Relaxed structures from a DFT study of these cases:
- Ag in place of one Co atom 0.1 Å below the Co/Si-terminated CoSi(100) surface
- Ag in place of one Co atom 0.9 Å below the Co/Si-terminated CoSi(100) surface
- Ag in place of one Co atom 3.0 Å below the Co/Si-terminated CoSi(100) surface
- Ag in place of one Co atom 4.3 Å below the Co/Si-terminated CoSi(100) surface

They can include metastable forms, forms that only their symmetry keeps from distorting, and reference structures, such as a clean host or a free molecule. Many lattices were held, and may come from another functional. Learned potentials proposed many of the starting structures, and made any amorphous part.

A slab (40 Co and 40 Si atoms), relaxed in rev-vdW-DF2 with the first 24 atoms held:
80
Lattice="8.833 0 0 0 8.833 0 0 0 23.3" pbc="T T F"
Co 3.776 1.568 5.5
Co 8.193 1.568 5.5
Co 3.776 5.985 5.5
Co 8.193 5.985 5.5
Si 2.903 3.722 5.555
Si 7.319 3.722 5.555
Si 2.903 8.139 5.555
Si 7.319 8.139 5.555
Si 1.514 1.514 6.374
Si 5.93 1.514 6.374
Co 0.64 3.776 6.428
Co 5.056 3.776 6.428
Si 1.514 5.93 6.374
Si 5.93 5.93 6.374
Co 0.64 8.193 6.428
Co 5.056 8.193 6.428
Co 2.848 2.848 7.708
Co 7.265 2.848 7.708
Co 2.848 7.265 7.708
Co 7.265 7.265 7.708
Si 3.722 0.695 7.763
Si 8.139 0.695 7.763
Si 3.722 5.111 7.763
Si 8.139 5.111 7.763
Co 1.576 0.631 8.632
Co 5.993 0.631 8.632
Si 0.688 2.892 8.566
Si 5.104 2.892 8.566
Co 1.576 5.048 8.632
Co 5.993 5.048 8.632
Si 0.688 7.309 8.566
Si 5.104 7.309 8.566
Co 3.777 1.554 9.921
Co 8.194 1.554 9.921
Co 3.777 5.971 9.921
Co 8.194 5.971 9.921
Si 2.903 3.709 9.974
Si 7.32 3.709 9.974
Si 2.903 8.125 9.974
Si 7.32 8.125 9.974
Si 1.513 1.504 10.786
Si 5.93 1.504 10.786
Co 0.642 3.76 10.83
Co 5.058 3.76 10.83
Si 1.513 5.921 10.786
Si 5.93 5.92 10.786
Co 0.642 8.177 10.83
Co 5.058 8.177 10.83
Co 2.841 2.838 12.124
Co 7.257 2.838 12.124
Co 2.841 7.255 12.124
Co 7.257 7.255 12.124
Si 3.725 0.674 12.192
Si 8.142 0.674 12.192
Si 3.725 5.09 12.192
Si 8.142 5.09 12.192
Co 1.575 0.649 13.015
Co 5.991 0.649 13.015
Si 0.694 2.897 13.001
Si 5.11 2.897 13.001
Co 1.575 5.066 13.015
Co 5.991 5.066 13.015
Si 0.694 7.313 13.001
Si 5.11 7.313 13.001
Co 3.728 1.567 14.311
Co 8.145 1.567 14.311
Co 3.728 5.984 14.311
Co 8.145 5.984 14.311
Si 2.896 3.737 14.533
Si 7.313 3.737 14.533
Si 2.896 8.154 14.533
Si 7.313 8.154 14.533
Co 0.681 3.79 15.113
Co 5.097 3.79 15.113
Co 0.681 8.206 15.113
Co 5.097 8.206 15.113
Si 1.473 1.59 15.169
Si 5.889 1.59 15.169
Si 1.473 6.006 15.169
Si 5.889 6.006 15.169

A slab (1 Ag, 39 Co and 40 Si atoms), relaxed in rev-vdW-DF2 with the first 24 atoms held:
80
Lattice="8.833 0 0 0 8.833 0 0 0 23.3" pbc="T T F"
Co 3.776 1.568 5.5
Co 8.193 1.568 5.5
Co 3.776 5.985 5.5
Co 8.193 5.985 5.5
Si 2.903 3.722 5.555
Si 7.319 3.722 5.555
Si 2.903 8.139 5.555
Si 7.319 8.139 5.555
Si 1.514 1.514 6.374
Si 5.93 1.514 6.374
Co 0.64 3.776 6.428
Co 5.056 3.776 6.428
Si 1.514 5.93 6.374
Si 5.93 5.93 6.374
Co 0.64 8.193 6.428
Co 5.056 8.193 6.428
Co 2.848 2.848 7.708
Co 7.265 2.848 7.708
Co 2.848 7.265 7.708
Co 7.265 7.265 7.708
Si 3.722 0.695 7.763
Si 8.139 0.695 7.763
Si 3.722 5.111 7.763
Si 8.139 5.111 7.763
Co 1.575 0.631 8.631
Co 5.992 0.631 8.632
Si 0.686 2.891 8.562
Si 5.105 2.891 8.565
Co 1.575 5.049 8.631
Co 5.993 5.049 8.633
Si 0.687 7.307 8.566
Si 5.104 7.309 8.565
Co 3.775 1.554 9.924
Co 8.193 1.553 9.922
Co 3.775 5.973 9.921
Co 8.195 5.97 9.928
Si 2.908 3.711 9.966
Si 7.32 3.711 9.972
Si 2.902 8.125 9.973
Si 7.318 8.124 9.973
Si 1.516 1.503 10.777
Si 5.932 1.505 10.784
Co 0.646 3.766 10.817
Co 5.061 3.76 10.825
Si 1.514 5.918 10.788
Si 5.931 5.923 10.784
Co 0.641 8.171 10.832
Co 5.057 8.178 10.832
Co 7.266 2.84 12.123
Co 2.856 2.851 12.12
Co 2.83 7.25 12.126
Co 7.262 7.25 12.126
Si 3.725 0.673 12.192
Si 8.136 0.66 12.198
Si 3.727 5.102 12.18
Si 8.153 5.085 12.217
Si 0.699 2.86 12.943
Co 1.569 0.643 12.997
Co 5.991 0.656 13.018
Si 5.118 2.893 12.993
Co 5.977 5.083 13.01
Si 0.683 7.29 12.996
Si 5.111 7.318 13
Co 1.573 5.013 13.063
Co 3.724 1.574 14.317
Co 8.201 1.606 14.313
Co 3.733 5.995 14.317
Si 7.256 3.723 14.445
Co 8.164 5.955 14.35
Si 2.977 3.751 14.45
Si 2.897 8.175 14.543
Si 7.296 8.151 14.54
Co 5.114 3.784 15.132
Co 0.644 8.197 15.092
Co 5.097 8.207 15.108
Si 1.533 1.438 15.215
Si 5.9 1.575 15.19
Si 5.897 6.012 15.189
Si 1.543 6.137 15.201
Ag 0.613 3.818 15.664

A slab (1 Ag, 39 Co and 40 Si atoms), relaxed in rev-vdW-DF2 with the first 24 atoms held:
80
Lattice="8.833 0 0 0 8.833 0 0 0 23.3" pbc="T T F"
Co 3.776 1.568 5.5
Co 8.193 1.568 5.5
Co 3.776 5.985 5.5
Co 8.193 5.985 5.5
Si 2.903 3.722 5.555
Si 7.319 3.722 5.555
Si 2.903 8.139 5.555
Si 7.319 8.139 5.555
Si 1.514 1.514 6.374
Si 5.93 1.514 6.374
Co 0.64 3.776 6.428
Co 5.056 3.776 6.428
Si 1.514 5.93 6.374
Si 5.93 5.93 6.374
Co 0.64 8.193 6.428
Co 5.056 8.193 6.428
Co 2.848 2.848 7.708
Co 7.265 2.848 7.708
Co 2.848 7.265 7.708
Co 7.265 7.265 7.708
Si 3.722 0.695 7.763
Si 8.139 0.695 7.763
Si 3.722 5.111 7.763
Si 8.139 5.111 7.763
Co 1.576 0.631 8.634
Co 5.991 0.631 8.63
Si 0.691 2.891 8.568
Si 5.104 2.894 8.565
Co 1.576 5.047 8.631
Co 5.992 5.048 8.631
Si 0.691 7.308 8.563
Si 5.102 7.309 8.566
Co 3.776 1.557 9.918
Co 8.2 1.55 9.919
Co 3.774 5.975 9.921
Co 8.197 5.968 9.92
Si 2.899 3.705 9.974
Si 7.32 3.706 9.972
Si 2.908 8.14 9.987
Si 7.317 8.122 9.968
Si 1.521 1.491 10.808
Si 5.926 1.508 10.774
Co 0.649 3.746 10.839
Co 5.051 3.758 10.837
Si 1.517 5.917 10.784
Si 5.926 5.917 10.783
Co 0.647 8.168 10.828
Co 5.055 8.186 10.83
Co 2.872 2.823 12.139
Co 7.252 2.826 12.108
Co 7.252 7.245 12.113
Co 2.84 7.265 12.128
Si 8.144 0.659 12.163
Si 3.734 5.103 12.186
Si 8.136 5.069 12.181
Si 3.748 0.704 12.285
Co 5.985 0.65 12.999
Si 0.737 2.848 13.012
Si 5.06 2.831 13.026
Co 1.572 5.054 12.993
Co 5.987 5.051 13.005
Si 0.681 7.288 12.987
Si 5.101 7.322 12.994
Co 1.587 0.617 13.076
Co 8.111 1.544 14.259
Co 8.133 5.944 14.305
Co 3.739 5.986 14.316
Si 2.946 3.754 14.428
Si 7.333 3.72 14.498
Si 7.267 8.113 14.492
Si 2.849 8.13 14.624
Si 5.939 1.601 15.112
Co 0.724 3.715 15.114
Co 5.101 3.78 15.086
Co 0.6 8.129 15.102
Co 5.069 8.208 15.106
Si 1.469 5.965 15.158
Si 5.894 6.004 15.154
Si 1.219 1.466 15.323
Ag 3.597 1.588 15.989

A slab (1 Ag, 39 Co and 40 Si atoms), relaxed in rev-vdW-DF2 with the first 24 atoms held:
80
Lattice="8.833 0 0 0 8.833 0 0 0 23.3" pbc="T T F"
Co 3.776 1.568 5.5
Co 8.193 1.568 5.5
Co 3.776 5.985 5.5
Co 8.193 5.985 5.5
Si 2.903 3.722 5.555
Si 7.319 3.722 5.555
Si 2.903 8.139 5.555
Si 7.319 8.139 5.555
Si 1.514 1.514 6.374
Si 5.93 1.514 6.374
Co 0.64 3.776 6.428
Co 5.056 3.776 6.428
Si 1.514 5.93 6.374
Si 5.93 5.93 6.374
Co 0.64 8.193 6.428
Co 5.056 8.193 6.428
Co 2.848 2.848 7.708
Co 7.265 2.848 7.708
Co 2.848 7.265 7.708
Co 7.265 7.265 7.708
Si 3.722 0.695 7.763
Si 8.139 0.695 7.763
Si 3.722 5.111 7.763
Si 8.139 5.111 7.763
Co 1.574 0.63 8.64
Co 5.977 0.646 8.629
Si 0.686 2.894 8.567
Si 5.103 2.89 8.568
Co 1.571 5.05 8.641
Co 5.994 5.036 8.624
Si 0.695 7.302 8.577
Si 5.102 7.305 8.565
Co 3.783 1.554 9.931
Co 8.202 1.561 9.933
Co 3.762 5.971 9.916
Co 8.174 5.968 9.942
Si 7.344 8.152 9.876
Si 2.905 3.712 9.98
Si 7.317 3.708 9.988
Si 2.906 8.133 9.974
Si 1.539 1.514 10.792
Si 5.939 1.491 10.812
Co 5.053 3.742 10.842
Co 0.655 3.754 10.84
Si 1.493 5.927 10.807
Si 5.888 5.878 10.76
Co 5.072 8.157 10.834
Co 0.638 8.197 10.877
Co 2.862 2.853 12.142
Co 2.859 7.262 12.106
Si 3.757 0.7 12.203
Si 8.233 0.819 12.245
Co 7.259 2.852 12.158
Si 3.738 5.099 12.211
Ag 7.302 7.315 12.239
Si 8.187 4.971 12.281
Co 1.622 0.677 13.047
Si 5.124 2.911 13.037
Co 5.987 5.075 13.025
Co 6.02 0.671 13.065
Si 0.747 2.904 13.058
Co 1.6 5.076 13.057
Si 0.862 7.332 13.129
Si 4.974 7.364 13.07
Co 3.755 1.585 14.339
Co 8.163 1.6 14.391
Co 3.727 5.989 14.364
Co 8.201 6.016 14.378
Si 2.92 3.748 14.578
Si 7.33 3.777 14.611
Si 2.913 8.194 14.661
Si 7.33 8.229 14.855
Si 1.509 1.608 15.232
Si 5.903 1.609 15.223
Co 0.71 3.798 15.158
Co 5.119 3.804 15.157
Si 5.915 6.025 15.185
Co 0.718 8.238 15.187
Co 5.107 8.223 15.175
Si 1.506 6.003 15.267

A slab (1 Ag, 39 Co and 40 Si atoms), relaxed in rev-vdW-DF2 with the first 24 atoms held:
80
Lattice="8.833 0 0 0 8.833 0 0 0 23.3" pbc="T T F"
Co 3.776 1.568 5.5
Co 8.193 1.568 5.5
Co 3.776 5.985 5.5
Co 8.193 5.985 5.5
Si 2.903 3.722 5.555
Si 7.319 3.722 5.555
Si 2.903 8.139 5.555
Si 7.319 8.139 5.555
Si 1.514 1.514 6.374
Si 5.93 1.514 6.374
Co 0.64 3.776 6.428
Co 5.056 3.776 6.428
Si 1.514 5.93 6.374
Si 5.93 5.93 6.374
Co 0.64 8.193 6.428
Co 5.056 8.193 6.428
Co 2.848 2.848 7.708
Co 7.265 2.848 7.708
Co 2.848 7.265 7.708
Co 7.265 7.265 7.708
Si 3.722 0.695 7.763
Si 8.139 0.695 7.763
Si 3.722 5.111 7.763
Si 8.139 5.111 7.763
Si 5.1 7.246 8.462
Co 1.558 0.651 8.635
Si 0.69 2.899 8.573
Si 5.09 2.882 8.562
Co 5.988 5.03 8.631
Co 1.58 5.054 8.648
Si 0.688 7.293 8.553
Co 5.999 0.614 8.658
Co 8.196 1.563 9.943
Co 3.796 5.985 9.935
Co 8.214 5.953 9.945
Si 7.445 8.125 9.927
Co 3.76 1.56 9.957
Si 2.891 3.716 9.994
Si 7.346 3.711 9.977
Si 2.765 8.103 9.966
Si 1.506 1.518 10.83
Si 5.956 1.647 10.791
Si 6.004 5.794 10.815
Si 1.523 5.917 10.833
Co 0.643 3.767 10.861
Co 5.03 3.767 10.858
Co 0.64 8.185 10.886
Ag 5.065 8.169 10.855
Co 7.24 7.253 12.135
Si 8.106 0.685 12.239
Co 2.822 2.878 12.168
Co 7.256 2.875 12.18
Si 3.723 5.131 12.241
Co 2.828 7.295 12.182
Si 3.657 0.749 12.318
Si 8.152 5.099 12.253
Si 0.679 2.919 13.05
Co 1.53 0.676 13.082
Co 5.952 0.679 13.069
Si 5.086 2.922 13.058
Co 1.566 5.088 13.065
Co 5.983 5.085 13.08
Si 0.68 7.331 13.059
Si 5.144 7.301 13.205
Co 3.707 1.606 14.411
Co 8.127 1.596 14.361
Co 3.701 6 14.384
Co 8.122 6.02 14.362
Si 2.873 3.767 14.6
Si 7.291 3.765 14.599
Si 2.887 8.187 14.609
Si 7.298 8.195 14.603
Si 1.445 1.618 15.241
Si 5.882 1.625 15.244
Co 0.657 3.818 15.16
Co 5.077 3.814 15.173
Si 1.447 6.03 15.231
Co 0.666 8.23 15.17
Co 5.095 8.24 15.236
Si 5.877 6.004 15.294
